Relaxed structures from a DFT study of Ta(NH2)Br3 adsorbed on N-terminated ε-TaN(10-11)

They can include metastable forms and reference structures, such as a clean host or a free molecule. Learned potentials proposed many of the starting structures, and made any amorphous part.

A slab (Br3H2N49Ta49), relaxed in rev-vdW-DF2 with the first 56 atoms held:
103
Lattice="10.7408 0 0 0 10.4199 0 0 0 25" pbc="T T F"
N 3.712 1.023 6
N 9.083 3.628 6
N 3.712 6.233 6
N 9.083 8.838 6
Ta 5.541 0 6.553
Ta 0.17 2.605 6.553
Ta 5.541 5.21 6.553
Ta 0.17 7.815 6.553
Ta 2.224 0 6.961
N 7.594 0.559 6.961
Ta 7.594 2.605 6.961
N 2.224 3.164 6.961
Ta 2.224 5.21 6.961
N 7.594 5.769 6.961
Ta 7.594 7.815 6.961
N 2.224 8.374 6.961
Ta 9.648 0 7.369
Ta 4.277 2.605 7.369
Ta 9.648 5.21 7.369
Ta 4.277 7.815 7.369
N 0.735 1.023 7.922
N 6.106 3.628 7.922
N 0.735 6.233 7.922
N 6.106 8.838 7.922
N 5.292 1.023 8.447
N 10.662 3.628 8.447
N 5.292 6.233 8.447
N 10.662 8.838 8.447
Ta 7.12 0 9
Ta 1.75 2.605 9
Ta 7.12 5.21 9
Ta 1.75 7.815 9
Ta 3.803 0 9.408
N 9.174 0.559 9.408
Ta 9.174 2.605 9.408
N 3.803 3.164 9.408
Ta 3.803 5.21 9.408
N 9.174 5.769 9.408
Ta 9.174 7.815 9.408
N 3.803 8.374 9.408
Ta 0.486 0 9.816
Ta 5.857 2.605 9.816
Ta 0.486 5.21 9.816
Ta 5.857 7.815 9.816
N 2.315 1.023 10.369
N 7.685 3.628 10.369
N 2.315 6.233 10.369
N 7.685 8.838 10.369
N 6.872 1.023 10.894
N 1.501 3.628 10.894
N 6.872 6.233 10.894
N 1.501 8.838 10.894
Ta 8.7 0 11.447
Ta 3.33 2.605 11.447
Ta 8.7 5.21 11.447
Ta 3.33 7.815 11.447
N 0.011 0.55 11.845
N 5.397 3.18 11.828
Ta 0.021 7.796 11.842
Ta 0.022 2.597 11.854
Ta 5.38 5.216 11.859
N 0.015 5.758 11.857
N 5.387 8.373 11.854
Ta 5.393 10.417 11.855
Ta 7.455 2.599 12.277
Ta 2.069 5.216 12.272
Ta 7.438 7.805 12.269
Ta 2.065 10.418 12.266
N 3.893 1.028 12.781
N 9.273 3.625 12.781
N 3.879 6.247 12.805
N 9.276 8.822 12.787
N 8.43 0.967 13.342
N 3.05 8.829 13.345
N 3.059 3.603 13.361
N 8.39 6.183 13.368
Ta 4.957 2.647 13.855
Ta 10.357 5.191 13.936
Ta 4.977 7.835 13.925
Ta 10.365 10.413 13.912
N 1.643 0.579 14.345
Ta 1.481 2.595 14.309
N 7.023 3.15 14.334
N 1.598 5.826 14.267
Ta 1.483 7.819 14.252
N 7.018 8.403 14.322
Ta 6.87 10.413 14.29
Ta 6.837 5.219 14.359
Ta 3.725 0.064 14.58
Ta 9.092 7.84 14.591
Ta 9.1 2.509 14.678
Ta 3.698 5.2 14.676
N 10.717 3.603 15.143
N 5.3 6.246 15.141
N 10.738 8.788 15.156
N 5.351 1.079 15.285
Ta 6.527 2.362 16.28
Br 2.716 3.952 16.719
N 8.644 2.212 16.762
H 8.887 1.284 17.113
Br 7.171 4.893 17.087
H 9.016 2.922 17.404
Br 5.812 1.533 18.515

A slab (Br3H2N49Ta49), relaxed in rev-vdW-DF2 with the first 56 atoms held:
103
Lattice="10.7408 0 0 0 10.4199 0 0 0 25" pbc="T T F"
N 3.712 1.023 6
N 9.083 3.628 6
N 3.712 6.233 6
N 9.083 8.838 6
Ta 5.541 0 6.553
Ta 0.17 2.605 6.553
Ta 5.541 5.21 6.553
Ta 0.17 7.815 6.553
Ta 2.224 0 6.961
N 7.594 0.559 6.961
Ta 7.594 2.605 6.961
N 2.224 3.164 6.961
Ta 2.224 5.21 6.961
N 7.594 5.769 6.961
Ta 7.594 7.815 6.961
N 2.224 8.374 6.961
Ta 9.648 0 7.369
Ta 4.277 2.605 7.369
Ta 9.648 5.21 7.369
Ta 4.277 7.815 7.369
N 0.735 1.023 7.922
N 6.106 3.628 7.922
N 0.735 6.233 7.922
N 6.106 8.838 7.922
N 5.292 1.023 8.447
N 10.662 3.628 8.447
N 5.292 6.233 8.447
N 10.662 8.838 8.447
Ta 7.12 0 9
Ta 1.75 2.605 9
Ta 7.12 5.21 9
Ta 1.75 7.815 9
Ta 3.803 0 9.408
N 9.174 0.559 9.408
Ta 9.174 2.605 9.408
N 3.803 3.164 9.408
Ta 3.803 5.21 9.408
N 9.174 5.769 9.408
Ta 9.174 7.815 9.408
N 3.803 8.374 9.408
Ta 0.486 0 9.816
Ta 5.857 2.605 9.816
Ta 0.486 5.21 9.816
Ta 5.857 7.815 9.816
N 2.315 1.023 10.369
N 7.685 3.628 10.369
N 2.315 6.233 10.369
N 7.685 8.838 10.369
N 6.872 1.023 10.894
N 1.501 3.628 10.894
N 6.872 6.233 10.894
N 1.501 8.838 10.894
Ta 8.7 0 11.447
Ta 3.33 2.605 11.447
Ta 8.7 5.21 11.447
Ta 3.33 7.815 11.447
N 0.009 0.552 11.85
N 5.385 3.15 11.848
N 0.028 5.8 11.799
Ta 0.027 2.59 11.861
Ta 5.392 5.197 11.86
Ta 0.012 7.823 11.854
N 5.386 8.363 11.867
Ta 5.392 10.401 11.851
Ta 7.446 2.596 12.275
Ta 2.084 5.213 12.254
Ta 7.44 7.822 12.273
Ta 2.062 10.404 12.272
N 3.896 1.004 12.789
N 9.263 3.618 12.797
N 3.909 6.236 12.795
N 9.256 8.849 12.805
N 8.427 1.018 13.392
N 3.074 3.583 13.35
N 8.414 6.219 13.355
N 3 8.781 13.361
Ta 10.326 5.214 13.819
Ta 4.982 2.596 13.911
Ta 4.975 7.812 13.945
Ta 10.347 10.417 13.929
N 1.64 5.766 14.232
N 1.628 0.563 14.326
Ta 1.534 2.567 14.275
N 6.982 3.192 14.308
Ta 6.86 5.189 14.265
N 6.979 8.411 14.306
Ta 6.857 10.416 14.268
Ta 1.505 7.769 14.433
Ta 3.718 0.009 14.592
Ta 3.729 5.193 14.646
Ta 9.057 2.686 14.68
Ta 9.074 7.826 14.66
N 5.362 0.975 15.154
N 0.066 3.629 15.191
N 5.367 6.158 15.159
N 10.704 8.845 15.16
Ta 10.581 5.264 16.393
N 1.171 6.921 16.658
Br 2.609 3.998 16.793
H 2.059 6.734 17.132
Br 8.543 6.83 17.088
H 0.738 7.728 17.125
Br 8.897 3.296 17.337

A slab (Br3H2N49Ta49), relaxed in rev-vdW-DF2 with the first 56 atoms held:
103
Lattice="10.7408 0 0 0 10.4199 0 0 0 25" pbc="T T F"
N 3.712 1.023 6
N 9.083 3.628 6
N 3.712 6.233 6
N 9.083 8.838 6
Ta 5.541 0 6.553
Ta 0.17 2.605 6.553
Ta 5.541 5.21 6.553
Ta 0.17 7.815 6.553
Ta 2.224 0 6.961
N 7.594 0.559 6.961
Ta 7.594 2.605 6.961
N 2.224 3.164 6.961
Ta 2.224 5.21 6.961
N 7.594 5.769 6.961
Ta 7.594 7.815 6.961
N 2.224 8.374 6.961
Ta 9.648 0 7.369
Ta 4.277 2.605 7.369
Ta 9.648 5.21 7.369
Ta 4.277 7.815 7.369
N 0.735 1.023 7.922
N 6.106 3.628 7.922
N 0.735 6.233 7.922
N 6.106 8.838 7.922
N 5.292 1.023 8.447
N 10.662 3.628 8.447
N 5.292 6.233 8.447
N 10.662 8.838 8.447
Ta 7.12 0 9
Ta 1.75 2.605 9
Ta 7.12 5.21 9
Ta 1.75 7.815 9
Ta 3.803 0 9.408
N 9.174 0.559 9.408
Ta 9.174 2.605 9.408
N 3.803 3.164 9.408
Ta 3.803 5.21 9.408
N 9.174 5.769 9.408
Ta 9.174 7.815 9.408
N 3.803 8.374 9.408
Ta 0.486 0 9.816
Ta 5.857 2.605 9.816
Ta 0.486 5.21 9.816
Ta 5.857 7.815 9.816
N 2.315 1.023 10.369
N 7.685 3.628 10.369
N 2.315 6.233 10.369
N 7.685 8.838 10.369
N 6.872 1.023 10.894
N 1.501 3.628 10.894
N 6.872 6.233 10.894
N 1.501 8.838 10.894
Ta 8.7 0 11.447
Ta 3.33 2.605 11.447
Ta 8.7 5.21 11.447
Ta 3.33 7.815 11.447
Ta 0.017 7.808 11.838
N 5.384 8.381 11.825
N 0.018 0.552 11.856
Ta 0.02 2.593 11.852
N 5.384 3.163 11.856
Ta 5.386 5.208 11.865
N 0.011 5.771 11.857
Ta 5.387 10.412 11.852
Ta 2.079 0.003 12.284
Ta 7.444 2.61 12.26
Ta 2.066 5.204 12.264
Ta 7.436 7.804 12.262
N 3.899 1.016 12.819
N 9.273 3.628 12.786
N 3.889 6.24 12.794
N 9.283 8.831 12.793
N 8.421 1.004 13.336
N 8.398 6.193 13.349
N 3.017 8.8 13.346
N 3.045 3.579 13.361
Ta 5.013 2.595 13.917
Ta 10.334 5.236 13.92
Ta 4.948 7.847 13.886
Ta 10.375 10.418 13.942
Ta 6.89 10.394 14.25
N 1.631 0.606 14.308
Ta 1.472 2.606 14.265
N 7.01 3.243 14.305
Ta 6.815 5.252 14.297
N 1.61 5.756 14.284
N 7.001 8.383 14.294
Ta 1.592 7.762 14.458
Ta 9.087 2.648 14.591
Ta 3.679 5.223 14.63
Ta 9.099 7.859 14.605
Ta 3.734 10.373 14.69
N 5.426 0.971 15.11
N 10.719 3.591 15.16
N 10.701 8.815 15.178
N 5.336 6.308 15.276
N 1.894 7.45 16.642
Ta 4.03 7.424 16.57
H 1.423 6.567 16.874
H 1.439 8.2 17.17
Br 3.454 4.88 17.261
Br 3.43 10.001 17.264
Br 5.954 7.672 18.149

A slab (Br3H2N49Ta49), relaxed in rev-vdW-DF2 with the first 56 atoms held:
103
Lattice="10.7408 0 0 0 10.4199 0 0 0 25" pbc="T T F"
N 3.712 1.023 6
N 9.083 3.628 6
N 3.712 6.233 6
N 9.083 8.838 6
Ta 5.541 0 6.553
Ta 0.17 2.605 6.553
Ta 5.541 5.21 6.553
Ta 0.17 7.815 6.553
Ta 2.224 0 6.961
N 7.594 0.559 6.961
Ta 7.594 2.605 6.961
N 2.224 3.164 6.961
Ta 2.224 5.21 6.961
N 7.594 5.769 6.961
Ta 7.594 7.815 6.961
N 2.224 8.374 6.961
Ta 9.648 0 7.369
Ta 4.277 2.605 7.369
Ta 9.648 5.21 7.369
Ta 4.277 7.815 7.369
N 0.735 1.023 7.922
N 6.106 3.628 7.922
N 0.735 6.233 7.922
N 6.106 8.838 7.922
N 5.292 1.023 8.447
N 10.662 3.628 8.447
N 5.292 6.233 8.447
N 10.662 8.838 8.447
Ta 7.12 0 9
Ta 1.75 2.605 9
Ta 7.12 5.21 9
Ta 1.75 7.815 9
Ta 3.803 0 9.408
N 9.174 0.559 9.408
Ta 9.174 2.605 9.408
N 3.803 3.164 9.408
Ta 3.803 5.21 9.408
N 9.174 5.769 9.408
Ta 9.174 7.815 9.408
N 3.803 8.374 9.408
Ta 0.486 0 9.816
Ta 5.857 2.605 9.816
Ta 0.486 5.21 9.816
Ta 5.857 7.815 9.816
N 2.315 1.023 10.369
N 7.685 3.628 10.369
N 2.315 6.233 10.369
N 7.685 8.838 10.369
N 6.872 1.023 10.894
N 1.501 3.628 10.894
N 6.872 6.233 10.894
N 1.501 8.838 10.894
Ta 8.7 0 11.447
Ta 3.33 2.605 11.447
Ta 8.7 5.21 11.447
Ta 3.33 7.815 11.447
N 5.387 3.161 11.842
N 0.012 5.765 11.849
N 5.391 8.391 11.795
Ta 5.39 0.01 11.857
N 0.025 0.547 11.861
Ta 0.031 2.588 11.859
Ta 5.39 5.205 11.862
Ta 0.009 7.813 11.852
Ta 2.087 0.008 12.292
Ta 7.442 2.604 12.272
Ta 2.06 5.195 12.267
Ta 7.437 7.808 12.277
N 3.89 1.026 12.808
N 9.276 3.624 12.787
N 3.86 6.223 12.766
N 9.262 8.84 12.803
N 3.056 8.814 13.343
N 8.444 0.995 13.364
N 3.079 3.6 13.401
N 8.421 6.186 13.376
Ta 4.916 7.787 13.783
Ta 10.384 0.01 13.927
Ta 5.001 2.6 13.891
Ta 10.359 5.216 13.91
Ta 1.482 7.806 14.243
Ta 6.854 0.011 14.305
N 1.672 0.585 14.344
Ta 1.483 2.592 14.327
N 7.013 3.214 14.314
Ta 6.849 5.206 14.31
N 1.609 5.808 14.284
N 6.984 8.368 14.336
Ta 9.109 2.623 14.581
Ta 3.694 5.279 14.655
Ta 9.105 7.798 14.669
Ta 3.811 10.342 14.698
N 5.374 1.07 15.135
N 10.7 3.617 15.17
N 0.009 8.783 15.166
N 5.349 6.301 15.307
Ta 5.896 8.183 16.134
Br 2.91 3.766 16.648
Br 8.039 6.411 16.774
N 4.241 9.456 16.786
Br 7.649 10.027 16.959
H 3.461 8.935 17.203
H 4.51 10.193 17.451

A slab (Br3H2N49Ta49), relaxed in rev-vdW-DF2 with the first 56 atoms held:
103
Lattice="10.7408 0 0 0 10.4199 0 0 0 25" pbc="T T F"
N 3.712 1.023 6
N 9.083 3.628 6
N 3.712 6.233 6
N 9.083 8.838 6
Ta 5.541 0 6.553
Ta 0.17 2.605 6.553
Ta 5.541 5.21 6.553
Ta 0.17 7.815 6.553
Ta 2.224 0 6.961
N 7.594 0.559 6.961
Ta 7.594 2.605 6.961
N 2.224 3.164 6.961
Ta 2.224 5.21 6.961
N 7.594 5.769 6.961
Ta 7.594 7.815 6.961
N 2.224 8.374 6.961
Ta 9.648 0 7.369
Ta 4.277 2.605 7.369
Ta 9.648 5.21 7.369
Ta 4.277 7.815 7.369
N 0.735 1.023 7.922
N 6.106 3.628 7.922
N 0.735 6.233 7.922
N 6.106 8.838 7.922
N 5.292 1.023 8.447
N 10.662 3.628 8.447
N 5.292 6.233 8.447
N 10.662 8.838 8.447
Ta 7.12 0 9
Ta 1.75 2.605 9
Ta 7.12 5.21 9
Ta 1.75 7.815 9
Ta 3.803 0 9.408
N 9.174 0.559 9.408
Ta 9.174 2.605 9.408
N 3.803 3.164 9.408
Ta 3.803 5.21 9.408
N 9.174 5.769 9.408
Ta 9.174 7.815 9.408
N 3.803 8.374 9.408
Ta 0.486 0 9.816
Ta 5.857 2.605 9.816
Ta 0.486 5.21 9.816
Ta 5.857 7.815 9.816
N 2.315 1.023 10.369
N 7.685 3.628 10.369
N 2.315 6.233 10.369
N 7.685 8.838 10.369
N 6.872 1.023 10.894
N 1.501 3.628 10.894
N 6.872 6.233 10.894
N 1.501 8.838 10.894
Ta 8.7 0 11.447
Ta 3.33 2.605 11.447
Ta 8.7 5.21 11.447
Ta 3.33 7.815 11.447
N 5.379 3.154 11.847
Ta 5.399 10.396 11.848
N 0.013 0.548 11.858
Ta 0.031 2.596 11.865
Ta 5.38 5.201 11.855
N 0.009 5.776 11.862
Ta 0.021 7.815 11.853
N 5.385 8.356 11.851
Ta 7.435 2.601 12.261
Ta 2.06 5.206 12.286
Ta 7.439 7.816 12.261
Ta 2.07 10.414 12.269
N 3.914 1.009 12.78
N 9.269 3.639 12.795
N 3.886 6.237 12.792
N 9.266 8.834 12.791
N 8.424 1.006 13.337
N 3.058 8.81 13.332
N 3.068 3.581 13.382
N 8.392 6.216 13.384
Ta 10.342 0.014 13.932
Ta 4.994 2.572 13.897
Ta 10.274 5.236 13.905
Ta 4.991 7.798 13.915
N 1.678 0.541 14.339
Ta 1.493 2.565 14.291
N 6.993 3.164 14.321
Ta 6.837 5.178 14.261
N 1.584 5.828 14.327
Ta 1.514 7.885 14.305
N 6.994 8.396 14.313
Ta 6.886 10.411 14.265
Ta 3.741 0.006 14.584
Ta 9.087 2.644 14.582
Ta 9.034 7.893 14.626
Ta 3.657 5.191 14.661
N 5.383 0.97 15.153
N 5.372 6.165 15.152
N 10.718 8.839 15.155
N 10.73 3.604 15.294
N 9.947 6.25 15.957
Ta 1.223 4.888 16.213
H 10.454 6.93 16.548
H 9.292 5.744 16.564
Br 3.322 3.342 16.681
Br 2.427 7.301 16.918
Br 0.452 4.596 18.614
